Relaxed structures from a DFT study of P on Si's site next to interstitial H in SiGe (F-43m); an ordered alloy

They can include metastable forms, forms that only their symmetry keeps from distorting, and reference structures, such as a clean host or a free molecule. Many lattices were held, and may come from another functional. Learned potentials proposed many of the starting structures, and made any amorphous part.

A supercell with the defect (32 Ge, 1 H, 1 P and 31 Si atoms), relaxed in r2SCAN:
65
Lattice="-0.0001 0 -11.0936 11.0935 0 0.0001 0 -11.0935 0" pbc="T T T"
Ge 2.778 -8.321 -11.089
Ge 8.303 -8.303 -11.086
Ge 0.015 -5.552 -11.075
Ge 8.32 -2.778 -11.089
Ge 5.552 -0.015 -11.075
Ge 11.034 -11.035 -11.023
Si 1.408 -9.704 -9.68
Si 6.932 -9.705 -9.703
Si 4.16 -6.925 -9.707
Si 9.705 -6.932 -9.703
Si 6.925 -4.16 -9.707
Si 1.408 -4.12 -9.746
Si 4.12 -1.408 -9.746
Si 9.703 -1.408 -9.68
Ge 8.319 -11.092 -8.315
Ge 5.547 -8.319 -8.32
Ge 11.092 -8.319 -8.315
Ge 2.766 -5.527 -8.34
Ge 8.319 -5.547 -8.32
Ge 0.015 -2.792 -8.314
Ge 5.528 -2.766 -8.339
Ge 2.792 -0.015 -8.314
Si 4.163 -9.705 -6.935
Si 9.709 -9.709 -6.931
Si 1.385 -6.918 -6.949
Si 6.934 -6.934 -6.932
Si 4.16 -4.16 -6.942
Si 9.705 -4.163 -6.935
Si 1.389 -1.389 -6.935
Si 6.918 -1.385 -6.949
Ge 2.781 -8.303 -5.564
Ge 8.303 -2.781 -5.564
Ge 5.552 -11.092 -5.547
Ge 8.323 -8.323 -5.544
Ge 11.092 -5.552 -5.547
Ge 5.547 -5.547 -5.548
Ge 2.778 -2.778 -5.546
Ge 0.006 -0.006 -5.549
Si 1.392 -9.681 -4.187
Si 6.936 -9.709 -4.157
Si 4.163 -6.932 -4.161
Si 9.709 -6.937 -4.158
Si 1.408 -4.186 -4.163
Si 6.932 -4.163 -4.161
Si 4.186 -1.408 -4.163
Si 9.681 -1.392 -4.186
Ge 2.844 -11.035 -2.833
Ge 0.006 -8.318 -2.767
Ge 5.552 -8.319 -2.775
Ge 2.792 -5.552 -2.758
Ge 8.32 -5.552 -2.775
Ge 5.552 -2.792 -2.758
Ge 11.035 -2.844 -2.832
Ge 8.318 -0.006 -2.767
H 0.251 -0.252 -2.522
P 1.098 -1.098 -1.675
Si 4.187 -9.704 -1.366
Si 9.68 -9.681 -1.381
Si 1.389 -6.932 -1.384
Si 6.918 -6.918 -1.389
Si 9.704 -4.187 -1.365
Si 4.12 -4.12 -1.366
Si 6.932 -1.389 -1.384
Ge 2.656 -2.655 -0.117
Ge 5.527 -5.527 -0.007

A supercell with the defect (32 Ge, 1 H, 1 P and 31 Si atoms), relaxed in PBEsol:
65
Lattice="-0.0001 0 -11.0936 11.0935 0 0.0001 0 -11.0935 0" pbc="T T T"
Ge 2.775 -8.315 -11.092
Ge 0.021 -5.549 -11.067
Ge 8.314 -2.775 -11.092
Ge 5.549 -0.021 -11.066
Ge 11.039 -11.039 -11.026
Si 1.419 -9.708 -9.682
Si 6.935 -9.706 -9.707
Si 4.164 -6.93 -9.703
Si 9.705 -6.936 -9.707
Si 6.93 -4.164 -9.703
Si 1.429 -4.119 -9.748
Si 4.119 -1.429 -9.748
Si 9.708 -1.42 -9.682
Ge 8.321 -11.091 -8.319
Ge 5.549 -8.323 -8.318
Ge 11.09 -8.322 -8.319
Ge 2.771 -5.531 -8.336
Ge 8.323 -5.549 -8.318
Ge 0.021 -2.8 -8.318
Ge 5.53 -2.771 -8.336
Ge 2.8 -0.021 -8.318
Si 4.16 -9.706 -6.931
Si 9.709 -9.71 -6.932
Si 1.389 -6.92 -6.948
Si 6.934 -6.934 -6.933
Si 4.164 -4.164 -6.937
Si 9.706 -4.16 -6.931
Si 1.387 -1.387 -6.939
Si 6.919 -1.39 -6.948
Ge 2.77 -8.307 -5.56
Ge 2.775 -2.775 -5.552
Ge 8.307 -2.77 -5.56
Ge 0.004 -0.004 -5.552
Ge 5.547 -11.091 -5.545
Ge 8.321 -8.321 -5.546
Ge 5.549 -5.549 -5.544
Ge 11.09 -5.548 -5.545
Si 1.38 -9.691 -4.176
Si 6.935 -9.71 -4.157
Si 4.16 -6.936 -4.161
Si 9.709 -6.935 -4.157
Si 1.419 -4.185 -4.159
Si 6.935 -4.16 -4.161
Si 4.185 -1.419 -4.159
Si 9.69 -1.38 -4.176
Ge 2.841 -11.039 -2.828
Ge 0.004 -8.315 -2.769
Ge 5.547 -8.322 -2.777
Ge 2.8 -5.549 -2.753
Ge 8.321 -5.548 -2.777
Ge 5.549 -2.801 -2.753
Ge 11.039 -2.841 -2.828
Ge 8.315 -0.004 -2.769
H 0.201 -0.2 -2.572
P 1.086 -1.087 -1.687
Si 4.185 -9.708 -1.354
Si 9.691 -9.691 -1.393
Si 1.387 -6.929 -1.386
Si 6.919 -6.92 -1.384
Si 9.708 -4.185 -1.354
Si 6.928 -1.387 -1.386
Si 4.119 -4.119 -1.345
Ge 2.637 -2.637 -0.136
Ge 8.307 -8.307 -0.003
Ge 5.531 -5.531 -0.003

A supercell with the defect (32 Ge, 1 H, 1 P and 31 Si atoms), relaxed in RPBE:
65
Lattice="-0.0001 0 -11.0936 11.0935 0 0.0001 0 -11.0935 0" pbc="T T T"
Ge 2.775 -8.315 -11.092
Ge 0.021 -5.549 -11.066
Ge 8.315 -2.775 -11.092
Ge 5.549 -0.022 -11.066
Ge 11.036 -11.036 -11.022
Si 1.42 -9.708 -9.681
Si 6.935 -9.706 -9.706
Si 4.164 -6.931 -9.703
Si 9.706 -6.935 -9.706
Si 6.93 -4.164 -9.703
Si 1.431 -4.117 -9.75
Si 4.118 -1.431 -9.749
Si 9.707 -1.42 -9.681
Ge 8.321 -11.091 -8.319
Ge 5.549 -8.323 -8.318
Ge 11.091 -8.321 -8.319
Ge 2.771 -5.529 -8.338
Ge 8.323 -5.549 -8.318
Ge 0.021 -2.801 -8.318
Ge 5.529 -2.771 -8.338
Ge 2.801 -0.022 -8.318
Si 4.161 -9.706 -6.931
Si 9.709 -9.71 -6.932
Si 1.389 -6.918 -6.949
Si 6.935 -6.935 -6.932
Si 4.164 -4.164 -6.936
Si 9.706 -4.161 -6.932
Si 1.387 -1.387 -6.938
Si 6.918 -1.389 -6.949
Ge 2.771 -8.304 -5.563
Ge 2.775 -2.775 -5.552
Ge 8.304 -2.771 -5.563
Ge 0.004 -0.004 -5.552
Ge 5.548 -11.091 -5.545
Ge 8.321 -8.321 -5.546
Ge 5.549 -5.549 -5.544
Ge 11.091 -5.548 -5.546
Si 1.383 -9.687 -4.18
Si 6.935 -9.71 -4.157
Si 4.161 -6.936 -4.161
Si 9.71 -6.935 -4.157
Si 1.42 -4.186 -4.16
Si 6.935 -4.161 -4.161
Si 4.186 -1.42 -4.159
Si 9.687 -1.383 -4.18
Ge 2.845 -11.036 -2.831
Ge 0.004 -8.315 -2.769
Ge 5.548 -8.322 -2.776
Ge 2.801 -5.549 -2.752
Ge 8.321 -5.548 -2.776
Ge 5.549 -2.801 -2.752
Ge 11.036 -2.845 -2.831
Ge 8.315 -0.004 -2.769
H 0.209 -0.21 -2.564
P 1.085 -1.086 -1.687
Si 4.186 -9.707 -1.354
Si 9.687 -9.687 -1.391
Si 1.387 -6.929 -1.386
Si 6.918 -6.918 -1.384
Si 9.707 -4.186 -1.354
Si 6.929 -1.387 -1.386
Si 4.117 -4.118 -1.343
Ge 2.634 -2.634 -0.14
Ge 8.304 -8.304 -0.002
Ge 5.529 -5.529 -0.002
